Relaxed structures: amorphous SiO2/HfO2 with an oxide layer of 50% Bi and 50% Na

Each slab has the added oxide between SiO2 below and HfO2 above. Learned potentials melted, quenched and relaxed it. DFT then relaxed only its middle, for up to 12 steps.

A slab (Bi4Hf24Na4O104Si24), relaxed in r2SCAN:
160
Lattice="10.5 0 0 0 10.5 0 0 0 29" pbc="T T F"
O 0.985 2.749 5.226
O 1.237 5.369 5.353
O 4.037 5.784 5.424
O 2.121 0.061 5.6
O 10.129 0.573 5.601
O 2.299 7.861 5.578
O 9.185 4.072 5.809
Si 1.067 1.28 5.935
Si 0.334 4.105 5.923
O 6.572 4.59 5.912
Si 2.515 6.272 5.901
O 8.583 8.67 5.905
O 7.373 2.01 5.988
O 6.233 7.219 5.972
Si 5.492 5.781 6.238
Si 7.741 3.559 6.44
O 6.373 9.893 6.445
Si 1.964 9.177 6.475
Si 9.562 9.841 6.513
Si 7.108 8.425 6.604
Si 7.122 0.737 7.003
O 0.416 9.106 7.025
O 8.574 0.166 7.53
O 1.441 1.63 7.504
O 0.587 4.054 7.524
O 2.531 6.176 7.518
O 5.068 5.57 7.798
O 2.905 9.26 7.801
O 7.752 3.458 8.095
O 3.155 3.699 8.069
Si 1.657 3.068 8.241
O 7.347 8.009 8.164
O 6.284 1.317 8.26
Si 3.575 5.255 8.353
Si 7.261 2.373 9.209
O 9.468 7.984 9.384
Si 2.745 9.36 9.438
Si 7.947 7.454 9.537
O 7.842 5.846 9.582
O 1.322 3.061 9.813
O 8.393 1.451 9.904
O 3.624 5.448 9.931
O 1.214 9.14 9.967
O 3.282 0.193 10.069
O 3.606 8.078 10.051
Na 5.504 9.738 10.315
O 6.822 3.47 10.351
Na 4.152 2.201 10.526
Si 10.294 8.69 10.554
O 9.436 4.08 10.658
Si 7.912 4.683 10.714
O 7.218 8.108 10.828
Si 3.686 6.726 10.955
Si 0.312 3.35 11.065
O 9.579 10 11.203
Si 9.051 1.023 11.338
O 5.656 1.013 11.556
O 10.447 1.855 11.602
O 10.383 7.575 11.705
Na 1.736 0.119 11.942
O 2.395 6.472 11.878
O 4.989 6.713 11.857
O 1.174 4.122 12.172
O 7.627 5.317 12.158
O 8.068 1.348 12.55
Bi 6.817 7.149 12.712
Si 6.436 1.251 12.9
Si 1.867 5.375 12.957
Si 0.271 7.679 13.28
O 1.354 8.846 13.509
O 5.956 2.626 13.672
O 0.732 6.194 13.776
O 3.021 4.828 13.911
O 6.312 0.053 14.018
O 9.326 7.928 14.004
O 5.931 4.967 15
Si 5.878 3.321 15.141
O 9.131 10.322 15.183
Si 9.252 8.735 15.451
Bi 2.136 9.479 15.564
Bi 3.886 5.337 15.758
Bi 7.183 0.282 15.916
O 4.387 3.12 15.884
O 7.137 2.699 15.996
O 3.58 8.061 15.971
Na 8.015 5.658 16.107
O 7.832 8.192 16.066
O 0.241 8.366 16.108
O 2.178 4.111 17.736
O 9.177 4.086 17.803
O 5.696 9.329 17.814
O 2.096 9.384 17.789
O 2.132 1.615 17.885
O 9.177 1.594 17.92
O 5.693 4.099 17.916
O 5.651 6.806 17.866
O 9.155 6.802 17.949
O 5.65 1.56 17.957
O 2.135 6.876 17.988
O 9.143 9.327 17.986
Hf 3.945 8.109 18.115
Hf 3.939 2.864 18.158
Hf 7.423 2.905 18.218
Hf 7.41 8.141 18.228
Hf 0.414 2.894 18.252
Hf 0.372 8.123 18.285
Hf 5.637 0.199 19.432
Hf 9.151 0.241 19.443
Hf 2.16 0.259 19.411
Hf 2.181 5.472 19.41
Hf 5.663 5.482 19.431
Hf 9.173 5.456 19.435
O 3.894 4.317 19.613
O 3.875 9.582 19.563
O 0.44 4.318 19.653
O 7.443 4.346 19.671
O 0.446 9.609 19.692
O 7.379 9.604 19.686
O 3.937 6.858 19.842
O 0.418 1.648 19.868
O 3.882 1.621 19.854
O 7.419 1.632 19.863
O 0.384 6.841 19.903
O 7.394 6.868 19.869
O 9.162 0.473 21.549
O 2.152 0.47 21.556
O 5.661 0.474 21.553
O 2.149 5.722 21.557
O 5.659 5.727 21.553
O 9.156 5.726 21.56
O 5.657 2.998 21.746
O 9.155 3.001 21.747
O 5.664 8.25 21.744
O 2.154 2.994 21.756
O 2.164 8.247 21.752
O 9.167 8.248 21.752
Hf 0.403 1.88 22.039
Hf 3.907 1.883 22.041
Hf 7.408 1.882 22.035
Hf 0.413 7.131 22.046
Hf 3.913 7.134 22.039
Hf 7.413 7.133 22.04
Hf 2.155 4.466 23.141
Hf 5.658 4.467 23.135
Hf 9.156 4.466 23.141
Hf 2.165 9.716 23.141
Hf 5.666 9.716 23.136
Hf 9.166 9.719 23.137
O 0.408 0.505 23.51
O 3.91 0.507 23.509
O 7.417 0.507 23.504
O 0.407 5.755 23.518
O 3.906 5.758 23.507
O 7.404 5.759 23.513
O 0.401 3.314 23.567
O 3.909 3.318 23.566
O 7.405 3.317 23.563
O 0.418 8.563 23.573
O 3.919 8.566 23.567
O 7.413 8.566 23.565

A slab (Bi4Hf24Na4O104Si24), relaxed in r2SCAN:
160
Lattice="10.5 0 0 0 10.5 0 0 0 29" pbc="T T F"
O 5.09 1.649 5.372
O 2.459 2.173 5.388
O 3.092 10.142 5.355
O 7.808 2.2 5.637
O 2.63 7.328 5.662
Si 3.602 1.123 5.857
O 6.095 4.151 5.899
O 10.441 2.784 5.952
O 2.141 4.635 6.045
O 9.418 0.23 6.115
Si 6.279 2.517 6.089
O 0.182 6.115 6.107
Si 3.26 8.761 6.205
Si 1.507 3.139 6.284
Si 9.194 1.832 6.414
Si 1.749 6.162 6.438
O 4.846 8.746 6.428
O 8.343 5.433 6.544
O 9.32 8.074 6.672
O 6.265 6.781 6.844
Si 6.777 5.261 6.889
Si 9.443 6.507 7.043
O 7.219 9.412 6.967
Si 8.832 9.543 7.068
Si 6.088 8.315 7.335
O 3.617 1.126 7.488
O 6.202 2.205 7.688
O 2.619 8.9 7.683
O 1.699 2.822 7.879
O 8.988 1.961 8.038
O 1.749 6.509 8.045
O 6.53 4.688 8.389
Si 3.077 2.262 8.515
O 4.138 3.494 8.616
O 9.324 9.931 8.567
O 9.465 6.393 8.675
Si 5.746 3.326 8.766
Si 2.61 7.685 8.757
O 5.972 8.357 8.967
O 3.969 6.852 9.071
Si 9.232 0.925 9.238
O 2.999 1.747 10.041
Na 1.278 4.528 9.96
Si 5.046 7.561 10.067
O 1.923 8.246 10.066
O 7.95 0.947 10.185
O 0.006 0.978 10.194
O 6.055 2.783 10.234
Si 9.359 5.965 10.247
O 9.242 4.41 10.493
Na 8.22 9.138 10.544
O 8.23 6.961 10.833
O 5.761 6.409 10.925
O 0.262 6.482 10.924
Si 6.793 1.645 11.117
O 4.498 8.682 11.1
O 5.862 0.359 11.369
Si 1.013 7.863 11.365
O 1.281 3.052 11.546
O 10.425 9.111 11.452
Si 0.264 0.206 11.647
Si 2.389 1.923 11.574
O 1.843 0.401 11.915
Si 6.989 6.864 11.899
O 6.798 8.468 12.23
Si 5.482 9.496 12.164
O 7.372 2.299 12.442
Bi 9.434 3.151 12.49
O 1.812 7.632 12.694
O 9.858 0.853 12.792
O 3.355 2.221 12.895
O 7.438 5.792 12.956
O 4.897 9.879 13.569
O 2.808 4.63 13.842
O 4.75 6.874 13.861
Si 2.632 3.059 14.141
Bi 3.241 8.382 14.158
Na 5.624 2.024 14.309
O 1.048 2.714 14.41
O 8.712 4.018 14.403
Si 7.505 5.126 14.466
O 6.053 4.439 14.73
Hf 4.245 5.375 15.003
Bi 0.271 0.95 15.303
Na 0.178 4.956 15.389
O 7.948 6.308 15.454
O 1.989 10.245 15.514
O 3.429 2.839 15.55
O 2.901 6.792 15.727
O 1.296 1.567 17.223
O 9.242 1.61 17.164
O 6.554 1.793 17.25
O 4.082 4.953 17.151
O 9.199 8.289 17.212
O 9.335 4.759 17.269
O 6.594 8.089 17.306
Bi 7.884 10.029 17.326
O 1.56 4.849 17.404
O 6.78 4.841 17.451
Hf 8.03 6.552 17.454
O 1.358 8.287 17.458
Hf 2.46 10.098 17.471
Hf 2.825 3.13 17.585
Hf 8.03 3.201 17.737
Hf 2.706 6.681 17.717
O 3.872 8.717 17.768
O 3.782 1.083 17.869
Hf 0.013 1.439 18.883
Hf 5.445 1.542 18.861
Hf 0.115 4.858 18.886
Hf 5.379 4.918 18.865
Hf 5.449 8.216 18.901
Hf 10.456 8.332 18.867
O 4.216 3.237 19.035
O 9.424 6.569 19.048
O 9.338 10.172 18.974
O 4.193 6.581 19.112
O 6.375 10.141 19.211
O 1.478 3.079 19.301
O 9.4 3.133 19.252
O 1.416 10.226 19.267
O 6.74 3.157 19.405
O 1.419 6.592 19.372
O 6.735 6.595 19.367
O 0.284 1.388 21.007
O 5.534 1.383 21.019
O 0.279 4.884 21.008
O 5.529 4.878 21.021
O 0.281 8.386 21.009
O 5.531 8.374 21.021
O 2.813 1.383 21.203
O 8.062 1.381 21.213
O 2.809 4.887 21.205
O 8.056 4.878 21.221
O 2.811 8.385 21.205
O 8.059 8.38 21.216
Hf 1.696 3.134 21.487
Hf 6.945 3.128 21.508
Hf 1.695 6.635 21.489
Hf 6.945 6.629 21.507
Hf 1.696 10.135 21.489
Hf 6.948 10.13 21.503
Hf 4.279 1.381 22.6
Hf 9.537 1.382 22.598
Hf 4.278 4.882 22.602
Hf 9.537 4.879 22.6
Hf 4.278 8.382 22.602
Hf 9.535 8.381 22.599
O 0.332 3.134 22.965
O 3.132 3.134 23.016
O 5.575 3.128 22.98
O 8.389 3.128 23.033
O 0.331 6.633 22.966
O 3.132 6.636 23.021
O 5.576 6.627 22.98
O 8.391 6.633 23.029
O 0.33 10.137 22.964
O 3.132 10.133 23.024
O 5.574 10.131 22.97
O 8.389 10.133 23.029

A slab (Bi4Hf24Na4O104Si24), relaxed in r2SCAN:
160
Lattice="10.5 0 0 0 10.5 0 0 0 29" pbc="T T F"
O 4.387 8.602 5.307
O 2.157 7.042 5.447
O 7.006 9.18 5.473
O 1.742 9.541 5.526
O 4.971 0.527 5.718
O 9.665 8.575 5.735
Si 2.89 8.423 5.883
Si 5.517 9.542 6.024
O 10.315 5.756 6.127
O 5.868 2.868 6.162
O 2.182 4.626 6.187
O 7.888 6.806 6.231
O 10.125 0.453 6.255
O 8.047 4.34 6.332
Si 8.16 8.385 6.306
Si 0.329 9.527 6.345
Si 1.388 6 6.425
O 3.144 2.26 6.47
Si 4.702 1.822 6.629
O 0.4 2.81 6.646
Si 8.85 5.644 6.796
Si 1.938 3.24 6.95
Si 7.188 3.207 7.054
Si 9.874 1.693 7.227
O 8.286 2.009 7.209
O 3.113 8.473 7.5
O 5.635 9.435 7.637
O 8.072 8.752 7.9
O 0.643 9.047 7.883
O 1.496 6.551 7.956
O 4.987 1.571 8.221
O 8.966 5.626 8.419
Si 1.843 8.073 8.424
O 1.97 3.516 8.535
O 6.578 3.609 8.523
O 10.328 1.296 8.712
Si 6.776 9.222 8.764
Si 5.459 2.718 9.281
O 7.21 0.117 9.445
O 4.19 3.552 9.767
Si 2.644 3.141 9.914
O 6.283 8.23 9.913
O 2.259 8.409 9.902
O 2.209 1.574 10.123
Si 8.941 5.272 10.057
Si 0.603 1.165 10.168
O 8.611 3.692 10.392
O 10.463 5.596 10.555
O 5.957 2.065 10.659
Si 6.857 0.77 10.865
O 0.386 10.269 10.934
O 7.89 6.033 11.04
O 2.12 4.081 11.088
O 0.049 2.293 11.203
Si 2.741 8.054 11.382
Si 5.857 8.566 11.437
O 8.21 1.239 11.582
Si 9.028 2.666 11.584
Si 1.18 5.32 11.576
O 2.204 6.572 11.639
O 4.341 8.072 11.58
O 6.071 10.161 11.755
O 2.201 9.129 12.428
O 6.827 7.88 12.496
Si 0.639 9.668 12.474
Si 7.305 6.283 12.585
O 10.155 8.394 12.651
O 5.976 5.452 13.009
O 8.912 3.211 13.072
O 0.806 4.914 13.069
Na 8.313 9.788 13.292
O 0.507 0.191 13.678
Bi 1.836 3.123 13.735
O 8.382 6.203 13.758
Bi 4.087 6.138 13.92
Bi 10.114 7.26 14.532
Si 9.16 2.683 14.619
O 3.337 4.298 14.58
O 8.815 1.092 14.778
O 0.198 3.096 15.048
O 8.925 8.828 15.277
Bi 3.23 10.412 15.432
Na 6.907 5.364 15.491
O 4.981 7.027 15.533
O 8.144 3.451 15.593
O 1.278 8.849 15.722
Na 6.768 0.464 15.834
Hf 10.312 10.428 15.834
O 1.668 1.142 16.034
O 4.618 1.401 16.174
O 9.855 1.541 17.255
O 6.499 9.2 17.331
O 3.429 9.383 17.277
O 6.435 3.995 17.442
O 2.957 6.743 17.412
O 6.774 6.691 17.429
O 10.058 6.813 17.354
Hf 1.188 2.691 17.548
O 3.078 3.658 17.481
O 10.118 4.063 17.53
Hf 4.885 7.666 17.473
O 10.04 9.344 17.547
Hf 8.35 2.932 17.554
Hf 4.909 2.651 17.744
Hf 1.26 7.947 17.699
Hf 8.363 8.021 17.822
O 7.041 1.444 17.954
O 1.758 1.268 18.755
Hf 3.017 5.223 18.943
O 4.706 1.121 19.028
Hf 6.597 5.325 19.021
Hf 10.106 5.375 19.044
O 4.818 6.343 19.029
Hf 6.404 10.326 19.016
Na 10.181 0.303 19.127
Hf 3.079 10.372 19.09
O 1.307 6.405 19.212
O 8.379 6.49 19.274
O 1.305 3.869 19.41
O 8.275 3.865 19.399
O 1.553 9.029 19.375
O 4.82 9.033 19.439
O 8.102 9.205 19.433
O 4.806 3.878 19.476
O 3.057 5.018 21.13
O 6.559 5.014 21.129
O 10.057 5.017 21.128
O 3.064 10.263 21.125
O 6.559 10.266 21.127
O 10.065 10.268 21.124
O 3.061 2.49 21.315
O 6.556 2.489 21.32
O 10.058 2.492 21.322
O 3.058 7.738 21.326
O 6.562 7.736 21.317
O 10.055 7.74 21.323
Hf 1.309 3.607 21.608
Hf 4.807 3.609 21.61
Hf 8.307 3.607 21.61
Hf 1.308 8.854 21.608
Hf 4.811 8.855 21.609
Hf 8.308 8.857 21.608
Hf 3.061 1.019 22.706
Hf 6.557 1.021 22.711
Hf 10.06 1.019 22.708
Hf 3.055 6.268 22.715
Hf 6.559 6.27 22.712
Hf 10.053 6.269 22.713
O 1.312 2.165 23.132
O 4.806 2.17 23.138
O 8.306 2.169 23.137
O 1.306 4.973 23.084
O 4.805 4.976 23.085
O 8.306 4.977 23.084
O 1.302 7.415 23.138
O 4.811 7.418 23.136
O 8.304 7.421 23.143
O 1.313 10.223 23.079
O 4.812 10.226 23.081
O 8.312 10.229 23.076

A slab (Bi4Hf24Na4O104Si24), relaxed in r2SCAN:
160
Lattice="10.5 0 0 0 10.5 0 0 0 29" pbc="T T F"
O 2.104 0.169 5.447
O 1.002 2.716 5.384
O 2.278 7.878 5.406
O 9.487 4.816 5.502
O 1.642 5.239 5.513
O 3.65 2.209 5.649
O 10.461 9.365 5.709
Si 0.465 4.179 5.927
Si 2.14 1.703 5.999
Si 1.547 9.244 5.988
O 6.905 5.936 6.15
O 4.192 6.049 6.092
Si 2.596 6.413 6.111
O 9.032 7.354 6.092
O 7.857 9.764 6.055
O 5.622 3.816 6.248
O 6.033 1.217 6.421
Si 8.516 5.862 6.363
Si 9.152 8.893 6.521
Si 4.952 2.414 6.597
Si 5.515 5.344 6.764
Si 6.982 0.121 7.123
O 0.287 3.91 7.517
O 2.01 1.713 7.635
O 1.738 9.137 7.592
O 2.138 6.531 7.666
O 8.753 5.523 7.927
O 6.092 9.52 7.953
O 8.085 0.843 8.107
O 4.447 2.524 8.148
O 9.304 9.105 8.156
O 5.449 5.414 8.4
O 3.814 0.083 8.515
Si 2.284 7.912 8.488
Si 9.769 4.477 8.617
Si 3.244 1.565 8.677
O 3.886 8.082 8.737
Na 0.326 10.466 8.839
Si 4.805 9.402 8.924
O 8.964 3.111 9.175
Si 8.333 1.651 9.459
Si 5.816 5.733 9.927
O 1.642 7.775 9.927
O 2.422 1.918 10.008
O 10.257 5.191 9.992
O 6.319 7.281 10.12
O 6.947 1.631 10.316
O 9.368 0.892 10.508
O 5.244 9.872 10.459
O 6.897 4.73 10.588
O 4.416 5.598 10.735
O 0.019 9.202 11.127
O 7.837 9.308 11.058
Si 5.867 0.732 11.191
O 4.651 1.841 11.153
Si 7.242 7.826 11.338
Si 9.72 5.786 11.417
O 8.517 6.849 11.411
Si 1.096 8.037 11.41
Si 3.113 2.162 11.454
Si 9.209 10.055 11.456
O 2.974 3.733 11.847
O 0.468 6.656 12.014
Si 3.974 4.982 12.137
Bi 7.32 3.572 12.287
O 9.291 4.593 12.442
O 2.191 8.524 12.469
O 2.346 1.32 12.555
Na 3.828 10.018 12.646
O 6.196 0.533 12.71
O 6.394 7.807 12.728
O 5.282 4.447 13.002
O 3.181 5.989 13.046
O 9.207 10.332 13.042
Bi 0.857 2.923 13.376
Bi 2.47 7.448 14.289
Si 5.853 7.998 14.262
O 4.302 8.525 14.282
Si 9.864 0.339 14.447
O 9.741 1.96 14.394
O 0.901 10.325 14.543
O 7.496 4.221 14.564
Na 6.544 0.788 14.891
O 2.079 2.495 15.037
O 0.492 4.578 15.031
Hf 5.496 4.696 15.056
O 5.968 6.609 15.061
O 6.756 9.012 15.138
O 8.966 6.892 15.27
O 5.116 2.722 15.446
Hf 9.107 4.972 15.429
O 3.599 5.23 15.639
O 9.04 10.225 15.698
Bi 2.218 0.422 16.037
Hf 8.353 8.46 16.233
Hf 2.194 4.072 16.253
O 1.904 8.901 16.808
O 6.063 4.478 17.228
O 0.701 1.18 17.265
O 6.102 0.948 17.407
Hf 5.099 2.659 17.366
O 8.886 4.625 17.414
O 3.22 3.053 17.697
O 1.267 5.13 17.676
O 9.929 8.067 17.711
O 7.254 8.048 17.983
Hf 1.551 8.208 18.544
O 3.54 7.701 18.624
O 8.6 2.31 18.769
Hf 10.308 1.144 18.936
Hf 7.178 4.641 18.887
Hf 10.334 4.797 18.901
Hf 5.404 8.027 18.955
Hf 7.154 0.957 19.061
O 8.698 10.157 19.136
Na 3.292 4.94 19.27
Hf 8.92 8.02 19.348
O 6.066 2.903 19.429
O 8.611 6.01 19.458
O 5.88 6.171 19.543
O 0.769 9.793 19.531
O 0.506 2.975 19.572
O 0.571 6.612 19.605
O 5.834 9.839 19.619
O 2.065 1.116 21.201
O 7.312 1.112 21.189
O 2.068 4.614 21.207
O 7.315 4.619 21.191
O 2.065 8.109 21.2
O 7.314 8.111 21.195
O 4.785 1.105 21.389
O 10.041 1.115 21.39
O 4.791 4.608 21.398
O 10.042 4.611 21.395
O 4.789 8.105 21.395
O 10.04 8.113 21.389
Hf 0.659 2.863 21.689
Hf 5.902 2.857 21.672
Hf 0.659 6.362 21.686
Hf 5.908 6.358 21.683
Hf 0.656 9.862 21.68
Hf 5.903 9.857 21.678
Hf 3.321 1.104 22.785
Hf 8.568 1.111 22.774
Hf 3.324 4.605 22.791
Hf 8.569 4.611 22.777
Hf 3.321 8.103 22.786
Hf 8.572 8.112 22.777
O 7.277 2.864 23.14
O 7.277 9.867 23.146
O 2.029 2.856 23.164
O 4.473 2.851 23.208
O 9.717 2.86 23.21
O 2.029 6.364 23.162
O 4.473 6.353 23.213
O 7.278 6.363 23.156
O 9.718 6.364 23.204
O 2.029 9.861 23.152
O 4.472 9.854 23.21
O 9.718 9.862 23.203

A slab (Bi4Hf24Na4O104Si24), relaxed in r2SCAN:
160
Lattice="10.5 0 0 0 10.5 0 0 0 29" pbc="T T F"
O 3.56 4.599 5.236
O 1.228 3.155 5.439
O 6.222 5.467 5.49
O 5.62 2.829 5.562
O 1.014 5.761 5.589
O 0.452 0.403 5.833
O 6.392 0.08 5.947
Si 5.069 4.354 5.882
Si 2.032 4.522 5.888
O 8.871 6.285 5.904
O 6.923 8.059 6.011
O 0.21 8.219 6.093
Si 7.275 6.494 6.245
Si 0.953 1.858 6.4
Si 10.4 6.647 6.39
Si 6.131 1.59 6.514
Si 7.186 9.444 6.826
Si 10.399 9.663 6.766
O 8.786 9.761 6.936
O 2.431 1.623 7.009
O 7.603 1.926 7.073
O 10.278 2.245 7.454
O 4.848 4.446 7.489
O 2.263 4.556 7.5
O 5.017 1.381 7.667
O 8.531 4.134 7.829
O 7.056 6.276 7.836
Si 8.781 2.547 7.961
O 0.083 6.417 8
Si 3.51 1.493 8.201
O 0.661 9.747 8.211
O 6.623 9.384 8.361
Si 3.548 4.322 8.458
Si 7.683 5.137 8.767
O 3.064 0.186 9.011
O 3.448 2.837 9.106
Si 10.274 6.095 9.546
Si 1.528 10.345 9.451
O 8.642 2.258 9.554
O 6.745 4.053 9.603
O 6.39 1.181 9.846
O 3.682 5.256 9.76
O 8.668 5.908 9.8
Si 6.745 10.078 9.838
O 0.819 1.141 10.145
O 0.52 4.761 10.113
Si 7.178 2.568 10.241
O 8.272 9.781 10.329
O 0.266 7.317 10.469
Na 4.019 7.756 10.636
O 1.82 9.283 10.618
O 5.719 9.345 10.88
Si 3.991 4.836 11.382
O 4.599 3.333 11.599
Si 0.483 1.39 11.734
Si 0.89 4.55 11.693
O 7.101 2.689 11.839
O 4.821 6.041 11.938
Si 8.633 9.857 11.933
O 2.45 4.725 12.002
O 9.607 0.646 12.141
O 0.449 3.003 12.088
Si 0.144 7.446 12.091
Si 2.2 9.56 12.202
Na 6.731 7.111 12.288
O 9.346 8.409 12.334
O 3.759 9.495 12.361
O 0.127 5.816 12.522
Si 5.514 9.848 12.538
O 1.613 0.547 12.58
Si 5.635 2.573 12.642
O 7.27 10.076 12.709
O 5.21 0.983 12.751
O 1.387 8.239 12.824
O 5.561 8.633 13.665
O 5.669 3.275 14.055
O 7.656 6.822 14.309
Bi 7.616 4.774 14.835
Na 4.223 4.589 15.168
Bi 4.205 0.936 15.539
Bi 6.288 7.96 15.528
Bi 0.724 3.866 15.57
O 2.215 5.216 15.909
O 9.565 5.089 15.951
O 6.038 5.451 16.022
Na 1.411 7.685 15.983
O 2.63 10.171 15.994
O 5.888 10.322 16.02
O 0.73 3.786 17.646
O 4.206 1.247 17.696
O 4.223 3.94 17.717
O 0.632 9.081 17.727
O 7.771 9.11 17.702
O 0.641 1.096 17.84
O 7.696 3.907 17.754
O 4.185 6.468 17.832
O 7.806 1.114 17.915
O 0.716 6.348 17.892
O 7.762 6.41 17.863
O 4.258 9.238 17.953
Hf 5.964 5.115 18.103
Hf 9.402 5.134 18.127
Hf 2.537 5.167 18.096
Hf 2.395 10.266 18.057
Hf 6.051 10.328 18.143
Hf 9.467 10.329 18.251
Hf 0.736 2.448 19.345
Hf 4.207 2.546 19.31
Hf 7.714 2.534 19.33
Hf 0.703 7.726 19.367
Hf 7.733 7.748 19.365
Hf 4.229 7.794 19.371
O 9.511 3.628 19.514
O 2.438 3.654 19.506
O 5.952 3.636 19.56
O 2.404 8.856 19.551
O 6.054 8.886 19.605
O 2.491 1.109 19.731
O 9.461 8.902 19.661
O 5.917 1.13 19.752
O 9.502 1.104 19.843
O 2.487 6.358 19.8
O 5.972 6.364 19.776
O 9.463 6.358 19.812
O 0.717 2.253 21.477
O 4.22 2.257 21.474
O 7.711 2.26 21.478
O 0.733 7.503 21.47
O 4.227 7.506 21.47
O 7.719 7.507 21.476
O 0.726 4.975 21.669
O 4.226 4.978 21.672
O 7.725 4.981 21.68
O 0.722 10.227 21.666
O 4.226 10.231 21.665
O 7.724 10.23 21.668
Hf 2.474 0.845 21.954
Hf 5.974 0.849 21.957
Hf 9.473 0.843 21.959
Hf 2.477 6.094 21.956
Hf 5.974 6.097 21.962
Hf 9.478 6.091 21.959
Hf 0.723 3.507 23.062
Hf 4.222 3.507 23.062
Hf 7.721 3.508 23.066
Hf 0.728 8.755 23.055
Hf 4.227 8.759 23.054
Hf 7.725 8.76 23.06
O 2.473 2.213 23.429
O 5.967 2.215 23.435
O 9.467 2.211 23.432
O 2.481 7.464 23.427
O 5.971 7.466 23.434
O 9.482 7.462 23.426
O 2.471 4.657 23.488
O 5.972 4.658 23.491
O 9.477 4.653 23.492
O 2.475 9.906 23.48
O 5.977 9.909 23.482
O 9.475 9.902 23.485

A slab (Bi4Hf24Na4O104Si24), relaxed in r2SCAN:
160
Lattice="10.5 0 0 0 10.5 0 0 0 29" pbc="T T F"
O 8.038 7.598 5.34
O 1.297 8.131 5.425
O 9.515 9.741 5.362
O 1.614 5.299 5.542
O 1.598 0.231 5.59
O 8.597 4.931 5.725
O 2.584 2.646 5.839
O 6.602 9.758 5.819
Si 0.568 9.525 5.923
Si 8.099 9.102 5.969
O 4.185 0.449 6.3
O 0.085 3.268 6.337
Si 1.607 3.85 6.347
Si 8.619 6.443 6.303
Si 1.216 6.733 6.266
Si 2.69 1.112 6.422
O 10.165 6.702 6.705
Si 9.147 3.828 6.801
O 7.977 2.748 6.967
Si 5.559 10.349 6.958
O 0.426 9.484 7.549
O 2.138 6.81 7.601
O 8.351 9.051 7.581
O 6.371 1.012 7.705
O 7.773 6.522 7.676
O 2.039 4.202 7.866
O 2.243 1.185 7.991
O 9.152 0.88 8.167
Si 7.746 1.691 8.162
O 5.19 9.317 8.19
O 9.245 4.48 8.309
Si 9.56 9.828 8.337
Si 2.451 5.575 8.614
O 6.657 4.666 8.936
Si 8.066 5.465 8.857
O 4.051 5.562 8.859
Si 2.728 1.33 9.516
O 7.476 1.956 9.728
Si 5.445 5.516 9.72
Si 4.8 9.482 9.725
O 3.914 0.322 9.79
O 9.617 9.485 9.9
O 3.421 2.724 10.024
O 1.637 5.712 10.024
O 8.659 6.071 10.246
O 5.997 6.892 10.184
O 1.462 0.954 10.469
O 3.867 8.422 10.5
O 6.175 9.978 10.473
Si 6.83 0.935 10.802
O 5.119 4.49 11.013
Si 4.522 3.021 11.194
Si 9.154 9.7 11.43
O 5.692 1.888 11.466
Si 1.425 5.852 11.622
O 8.074 0.396 11.713
Si 8.848 6.562 11.78
O 8.662 8.248 11.946
Si 1.377 0.38 11.978
O 10.449 6.356 12.078
Na 6.354 7.862 12.063
Si 3.358 8.358 12.055
O 2.385 7.034 12.208
O 1.655 4.403 12.341
O 2.419 9.703 12.303
O 10.447 10.17 12.29
O 3.81 2.976 12.643
O 7.869 6.006 12.903
O 1.543 1.657 12.992
O 4.514 8.354 13.109
Si 2.295 3.182 13.208
Na 5.923 4.803 13.734
Na 0.512 8.451 13.95
Bi 5.705 0.88 14.115
O 2.283 3.26 14.771
O 8.224 0.969 14.939
O 6.247 2.757 14.913
O 3.867 0.911 15.022
Na 4.418 8.041 15.239
Bi 8.768 3.006 15.282
Hf 1.959 1.237 15.438
Bi 7.866 7.128 15.391
O 6.475 9.62 15.546
O 1.249 9.875 15.5
O 5.968 6.191 15.636
O 0.136 2.117 15.905
Si 7.917 10.309 16.024
O 9.528 6.043 16.209
O 9.153 9.289 16.155
Bi 5.294 2.758 17.164
O 4.035 4.566 17.27
O 7.336 0.416 17.443
O 8.791 3.033 17.379
O 1.687 7.667 17.368
Hf 0.532 9.486 17.397
O 1.917 1.067 17.452
O 7.058 7.683 17.548
O 4.439 7.903 17.49
O 4.558 0.515 17.649
O 6.698 4.407 17.585
Hf 5.476 6.03 17.707
O 1.178 4.296 17.754
Hf 0.301 6.18 17.786
Hf 0.267 2.419 18.022
Hf 5.666 9.458 18.016
O 9.955 0.47 18.291
O 9.896 8.082 18.392
Hf 2.861 4.332 19.033
O 9.273 5.727 19.041
Hf 3.155 0.78 19.128
O 4.045 2.651 19.09
Hf 8.02 4.121 19.089
Hf 2.982 7.798 19.063
Hf 8.236 0.97 19.213
Hf 8.19 7.528 19.194
O 4.07 6.046 19.27
O 1.698 9.563 19.297
O 6.834 2.422 19.538
O 4.284 9.428 19.538
O 1.624 2.451 19.603
O 9.428 2.628 19.604
O 6.779 6 19.567
O 1.558 6.132 19.556
O 7.138 9.484 19.559
O 2.75 0.753 21.229
O 8 0.753 21.233
O 2.748 4.253 21.231
O 8 4.253 21.235
O 2.75 7.753 21.228
O 8.002 7.752 21.234
O 0.221 0.753 21.422
O 5.472 0.753 21.426
O 0.22 4.254 21.426
O 5.47 4.251 21.425
O 0.221 7.754 21.425
O 5.474 7.752 21.425
Hf 1.336 2.505 21.713
Hf 6.588 2.503 21.718
Hf 1.335 6.005 21.712
Hf 6.587 6.001 21.716
Hf 1.337 9.503 21.71
Hf 6.588 9.503 21.715
Hf 4 0.751 22.815
Hf 9.253 0.752 22.817
Hf 3.999 4.251 22.816
Hf 9.25 4.252 22.82
Hf 4 7.752 22.813
Hf 9.251 7.753 22.818
O 2.705 2.505 23.188
O 5.147 2.502 23.243
O 7.957 2.505 23.193
O 10.398 2.501 23.239
O 2.704 6.008 23.186
O 5.145 6.001 23.238
O 7.955 6.004 23.192
O 10.397 6.003 23.24
O 2.706 9.506 23.185
O 5.147 9.501 23.238
O 7.956 9.505 23.191
O 10.399 9.503 23.238
